Relaxed structures from a DFT study of an ordered monolayer of the phosphonic acid C4H11O3P (R-PO(OH)2 → RPO3H* + ½ H2, R = butyl) on bare Co(0001)

They can include metastable forms, forms that only their symmetry keeps from distorting, and reference structures, such as a clean host or a free molecule. Many lattices were held, and may come from another functional. Learned potentials proposed many of the starting structures, and made any amorphous part.

A slab (4 C, 16 Co, 10 H, 3 O and 1 P atoms, net moment 26.6 μB), relaxed in rev-vdW-DF2 with the first 8 atoms held:
34
Lattice="-4.9267 0 0 0 -4.2666 0 0 0 36" pbc="T T F"
Co -2.463 -2.844 1
Co 0 -2.844 1
Co -3.695 -0.711 1
Co -1.232 -0.711 1
Co -3.695 -3.555 3.001
Co -1.232 -3.555 3.001
Co -2.463 -1.422 3.001
Co 0 -1.422 3.001
Co -4.926 -2.838 5.017
Co -2.469 -2.838 5.039
Co -3.684 -0.712 5.045
Co -1.248 -0.72 5.03
Co -1.239 -3.55 6.927
Co -3.713 -3.557 6.956
Co -2.46 -1.458 7.035
Co -0.018 -1.404 6.951
O -4.592 -0.006 8.662
O -2.684 -1.639 9.117
P -3.645 -0.6 9.742
H -2.658 -2.887 9.852
O -2.795 -3.747 10.439
H -0.2 -2.231 10.598
C -4.694 -1.306 11.021
H -0.608 -0.594 11.122
H -3.148 -2.218 12.247
C -4.021 -1.557 12.373
H -3.644 -0.6 12.775
H -0.489 -3.112 12.93
C -0.066 -2.189 13.371
H -0.924 -1.508 13.527
H -3.486 -3.207 14.575
C -4.329 -2.508 14.709
H -3.93 -1.595 15.18
H -0.112 -2.967 15.415

A slab (4 C, 16 Co, 10 H, 3 O and 1 P atoms, net moment 26.6 μB), relaxed in rev-vdW-DF2 with the first 8 atoms held:
34
Lattice="-4.9267 0 0 0 -4.2666 0 0 0 36" pbc="T T F"
Co -2.463 -2.844 1
Co 0 -2.844 1
Co -3.695 -0.711 1
Co -1.232 -0.711 1
Co -3.695 -3.555 3.001
Co -1.232 -3.555 3.001
Co -2.463 -1.422 3.001
Co 0 -1.422 3.001
Co -2.476 -2.85 5.014
Co -3.716 -0.699 5.05
Co -1.223 -0.719 5.025
Co -4.911 -2.832 5.055
Co -1.226 -3.555 6.91
Co -2.468 -1.429 6.92
Co -3.658 -3.553 7.022
Co -0.029 -1.41 7.043
O -3.235 -3.27 8.948
O -0.164 -1.501 9.052
P -4.292 -2.588 9.83
H -0.404 -0.243 9.834
O -0.385 -3.646 10.405
H -2.811 -1.08 10.838
C -3.545 -1.793 11.258
H -4.337 -1.183 11.728
H -2.123 -3.329 11.814
C -2.89 -2.706 12.298
H -3.648 -3.385 12.725
H -1.542 -1.159 12.963
C -2.246 -1.881 13.415
H -3.025 -1.272 13.912
H -0.699 -3.306 13.995
C -1.511 -2.721 14.459
H -2.192 -3.432 14.955
H -1.064 -2.084 15.239

A slab (4 C, 16 Co, 10 H, 3 O and 1 P atoms, net moment 26.9 μB), relaxed in rev-vdW-DF2 with the first 8 atoms held:
34
Lattice="2.4633 4.2666 0 -4.9267 0 0 0 0 36" pbc="T T F"
Co -2.463 1.422 1
Co 0 1.422 1
Co -1.232 3.555 1
Co 1.232 3.555 1
Co -3.695 0.711 3.001
Co -1.232 0.711 3.001
Co -2.463 2.844 3.001
Co 0 2.844 3.001
Co -2.456 1.414 5.032
Co -0.01 1.423 5.044
Co -1.232 3.548 5.03
Co 1.224 3.57 5.042
Co -3.684 0.691 6.941
Co -2.47 2.833 6.933
Co -1.217 0.73 7.038
Co 0.009 2.849 6.985
O 1.046 2.45 8.729
O -1.129 0.698 9.155
H -1.515 2.304 9.616
P 1.583 3.548 9.676
O -1.781 3.25 9.859
C 0.92 3.401 11.347
H -0.164 3.575 11.282
H -4.028 1.235 11.361
H 1.355 4.237 11.925
C -3.695 2.06 12.017
H -2.6 1.944 12.119
H -0.524 1.996 13.276
C 0.575 1.935 13.393
H -1.78 4.025 13.526
H 0.859 2.805 14.013
C -3.977 0.647 14.121
H -2.892 0.602 14.308
H -4.489 0.568 15.093

A slab (4 C, 16 Co, 10 H, 3 O and 1 P atoms, net moment 26.9 μB), relaxed in rev-vdW-DF2 with the first 8 atoms held:
34
Lattice="2.4633 4.2666 0 -4.9267 0 0 0 0 36" pbc="T T F"
Co -2.463 1.422 1
Co 0 1.422 1
Co -1.232 3.555 1
Co 1.232 3.555 1
Co -3.695 0.711 3.001
Co -1.232 0.711 3.001
Co -2.463 2.844 3.001
Co 0 2.844 3.001
Co -2.46 1.408 5.045
Co -0.008 1.411 5.048
Co -1.226 3.57 5.028
Co 1.229 3.565 5.031
Co -0.005 2.849 6.945
Co -2.439 2.854 6.907
Co -3.711 0.741 7.011
Co -1.239 0.693 7.041
O -3.765 1.349 8.92
O -1.348 0.496 9.076
H -2.655 3.585 9.593
P -2.453 1.355 9.708
O -1.977 2.881 9.854
C -2.661 0.796 11.411
H -0.071 3.969 11.41
H 0.463 2.028 11.523
H -4.689 0.35 11.998
H -1.809 1.229 11.959
C -3.988 1.198 12.077
C -3.806 1.601 13.542
H -3.16 2.498 13.586
H -0.765 2.675 13.754
H -3.255 0.805 14.076
H -0.833 0.98 14.285
C -0.196 1.879 14.262
H -0.03 2.197 15.303

A slab (4 C, 20 Co, 10 H, 3 O and 1 P atoms, net moment 33 μB), relaxed in rev-vdW-DF2 with the first 10 atoms held:
38
Lattice="-6.1583 -2.1333 0 0 -4.2666 0 0 0 36" pbc="T T F"
Co -3.695 -4.978 1
Co -4.927 -2.844 1
Co -2.463 -2.844 1
Co 0 -2.844 1
Co -1.232 -0.711 1
Co -4.927 -5.689 3.001
Co -3.695 -3.555 3.001
Co -1.232 -3.555 3.001
Co -2.463 -1.422 3.001
Co 0 -1.422 3.001
Co -3.702 -4.984 5.022
Co -2.447 -2.857 5.036
Co -4.925 -2.846 5.03
Co -1.22 -0.698 5.046
Co -0.006 -2.847 5.061
Co -3.686 -3.578 6.95
Co -2.456 -1.405 6.926
Co -4.895 -5.716 6.978
Co -6.146 -3.549 6.976
Co -1.258 -3.513 7.059
O -5.29 -2.8 8.694
O -1.048 -3.299 9.14
P -0.078 -0.059 9.771
H -1.073 -2.023 9.915
H -4.669 -4.875 10.474
O -0.905 -1.178 10.497
C -5.21 -5.672 11.016
H -3.562 -2.823 11.011
H -5.879 -5.171 11.735
C -4.22 -2.321 11.745
H -2.83 -5.004 12.174
H -4.772 -3.112 12.281
C -3.369 -1.519 12.733
H -1.694 -2.909 12.82
H -4.039 -5.265 13.443
C -2.362 -2.366 13.508
H -2.862 -3.113 14.145
H -1.734 -1.735 14.157

A slab (4 C, 20 Co, 10 H, 3 O and 1 P atoms, net moment 33 μB), relaxed in rev-vdW-DF2 with the first 10 atoms held:
38
Lattice="-6.1583 -2.1333 0 0 -4.2666 0 0 0 36" pbc="T T F"
Co -3.695 -4.978 1
Co -4.927 -2.844 1
Co -2.463 -2.844 1
Co 0 -2.844 1
Co -1.232 -0.711 1
Co -4.927 -5.689 3.001
Co -3.695 -3.555 3.001
Co -1.232 -3.555 3.001
Co -2.463 -1.422 3.001
Co 0 -1.422 3.001
Co -6.151 -4.986 5.009
Co -4.907 -2.859 5.027
Co -1.238 -0.722 5.038
Co -3.665 -4.973 5.057
Co -2.474 -2.835 5.064
Co -4.94 -5.701 6.921
Co -6.148 -3.561 6.933
Co -1.211 -3.56 6.934
Co -3.72 -3.568 7.03
Co -2.423 -1.425 7.059
O -3.867 -3.512 9.015
O -2.131 -1.652 9.036
H -4.307 -4.685 9.696
P -3.265 -2.328 9.816
O -4.456 -5.614 10.149
H -1.292 -4.457 10.85
H -0.567 -2.884 11.146
C -2.715 -2.909 11.431
C -1.343 -3.576 11.515
H -3.508 -3.585 11.8
H -2.742 -2.021 12.087
H -5.722 -3.373 12.514
H -5.036 -1.771 12.857
C -1.046 -3.974 12.965
C -5.829 -2.476 13.148
H -1.832 -4.668 13.321
H -1.127 -3.078 13.608
H -5.656 -2.776 14.194

A slab (4 C, 20 Co, 10 H, 3 O and 1 P atoms, net moment 33 μB), relaxed in rev-vdW-DF2 with the first 10 atoms held:
38
Lattice="-6.1583 -2.1333 0 0 -4.2666 0 0 0 36" pbc="T T F"
Co -3.695 -4.978 1
Co -4.927 -2.844 1
Co -2.463 -2.844 1
Co 0 -2.844 1
Co -1.232 -0.711 1
Co -4.927 -5.689 3.001
Co -3.695 -3.555 3.001
Co -1.232 -3.555 3.001
Co -2.463 -1.422 3.001
Co 0 -1.422 3.001
Co -3.702 -4.99 5.03
Co -2.447 -2.851 5.024
Co -4.932 -2.832 5.046
Co -1.224 -0.713 5.031
Co -6.145 -4.977 5.062
Co -3.695 -3.544 6.923
Co -2.468 -1.448 6.943
Co -4.893 -5.65 7.043
Co -1.255 -3.585 6.99
Co -0.015 -1.415 6.984
O -0.821 -0.657 8.744
O -5.023 -5.466 9.098
H -4.963 -4.223 9.813
P -5.958 -2.232 9.773
O -5.079 -3.365 10.404
H -2.78 -3.941 10.882
H -0.828 -2.583 10.952
C -0.661 -3.644 11.178
H -1.963 -1.132 11.435
C -1.994 -4.304 11.564
H -6.098 -5.81 12.015
H -4.526 -3.934 12.791
C -2.362 -3.984 13.016
H -3.884 -5.535 13.223
H -2.277 -2.895 13.182
C -3.767 -4.452 13.397
H -1.612 -4.449 13.684
H -3.98 -4.26 14.46

A slab (4 C, 24 Co, 10 H, 3 O and 1 P atoms, net moment 39.9 μB), relaxed in rev-vdW-DF2 with the first 12 atoms held:
42
Lattice="-1.2317 6.3999 0 -4.9267 0 0 0 0 36" pbc="T T F"
Co -4.927 1.422 1
Co -2.463 1.422 1
Co -3.695 3.555 1
Co -1.232 3.555 1
Co -4.927 5.689 1
Co -2.463 5.689 1
Co -3.695 0.711 3.001
Co -1.232 0.711 3.001
Co -4.927 2.844 3.001
Co -2.463 2.844 3.001
Co -3.695 4.978 3.001
Co -1.232 4.978 3.001
Co -4.924 1.424 5.019
Co -2.463 1.443 5.035
Co -4.915 5.678 5.025
Co -2.477 5.678 5.03
Co -1.232 3.539 5.051
Co -3.685 3.558 5.086
Co -3.701 0.713 6.924
Co -1.228 0.701 6.924
Co -1.238 4.992 6.922
Co -4.919 2.809 6.991
Co -3.723 5.019 7.042
Co -2.442 2.836 7.051
O -2.394 2.988 9.137
O -3.951 5.06 9.052
O -4.837 2.651 9.328
H -0.905 2.906 9.428
P -3.662 3.691 9.661
H -2.235 0.18 10.889
H -1.614 4.885 11.162
H -4.861 0.965 11.478
C -3.512 3.846 11.453
H -3.233 2.846 11.825
H -4.503 4.084 11.876
C -2.478 4.916 11.854
C -3.038 6.34 11.878
C -0.731 0.962 12.239
H -1.142 1.983 12.291
H -3.868 6.384 12.608
H -2.082 4.666 12.856
H -0.273 0.737 13.218

A slab (4 C, 24 Co, 10 H, 3 O and 1 P atoms, net moment 39.4 μB), relaxed in rev-vdW-DF2 with the first 12 atoms held:
42
Lattice="-7.39 0 0 0 -4.2666 0 0 0 36" pbc="T T F"
Co -4.927 -2.844 1
Co -2.463 -2.844 1
Co 0 -2.844 1
Co -6.158 -0.711 1
Co -3.695 -0.711 1
Co -1.232 -0.711 1
Co -6.158 -3.555 3.001
Co -3.695 -3.555 3.001
Co -1.232 -3.555 3.001
Co -4.927 -1.422 3.001
Co -2.463 -1.422 3.001
Co 0 -1.422 3.001
Co -4.932 -2.854 5.023
Co -2.451 -2.859 5.039
Co -6.174 -0.726 5.039
Co -3.698 -0.721 5.018
Co -0.021 -2.841 5.061
Co -1.215 -0.705 5.067
Co -6.134 -3.569 6.943
Co -2.49 -1.425 6.937
Co -3.713 -3.561 6.951
Co -7.358 -1.431 7.04
Co -4.903 -1.429 6.952
Co -1.266 -3.55 7.055
O -7.037 -1.232 8.987
O -1.35 -3.603 9.064
H -1.78 -2.413 9.799
P -0.714 -0.523 9.831
O -1.887 -1.487 10.257
H -5.957 -2.753 10.601
H -5.306 -0.125 10.695
C -5.94 -3.661 11.231
C -7.356 -4.233 11.376
H -0.655 -3.507 11.845
H -3.839 -1.916 11.873
H -3.249 -3.584 11.974
H -7.342 -0.855 12.032
C -3.887 -2.836 12.475
C -5.319 -3.353 12.595
H -5.946 -2.613 13.128
H -5.336 -0.002 13.214
H -3.449 -2.621 13.462

A slab (4 C, 24 Co, 10 H, 3 O and 1 P atoms, net moment 39.8 μB), relaxed in rev-vdW-DF2 with the first 12 atoms held:
42
Lattice="-1.2317 6.3999 0 -4.9267 0 0 0 0 36" pbc="T T F"
Co -4.927 1.422 1
Co -2.463 1.422 1
Co -3.695 3.555 1
Co -1.232 3.555 1
Co -4.927 5.689 1
Co -2.463 5.689 1
Co -3.695 0.711 3.001
Co -1.232 0.711 3.001
Co -4.927 2.844 3.001
Co -2.463 2.844 3.001
Co -3.695 4.978 3.001
Co -1.232 4.978 3.001
Co -4.927 1.43 5.019
Co -2.463 1.436 5.03
Co -1.237 3.549 5.043
Co -4.918 5.682 5.04
Co -2.468 5.684 5.038
Co -3.674 3.555 5.069
Co -3.708 0.716 6.939
Co -1.231 0.7 6.939
Co -2.425 2.805 7.047
Co -4.921 2.857 6.967
Co -3.714 5.004 7.041
Co -1.255 4.999 6.964
O -4.603 4.077 8.7
O -2.4 2.836 9.054
H -5.081 1.489 9.256
P -3.76 3.176 9.66
O -4.605 1.873 10.04
H -1.804 5.101 10.759
H -3.308 6.036 10.759
C -3.569 3.94 11.275
C -2.759 5.242 11.299
H -4.584 4.095 11.684
H -3.085 3.172 11.907
H -4.424 0.498 12.345
H -1.009 1.413 12.398
C -2.489 5.673 12.745
C -0.467 0.574 12.863
H -1.946 4.858 13.261
H -3.455 5.775 13.275
H -0.275 0.827 13.918
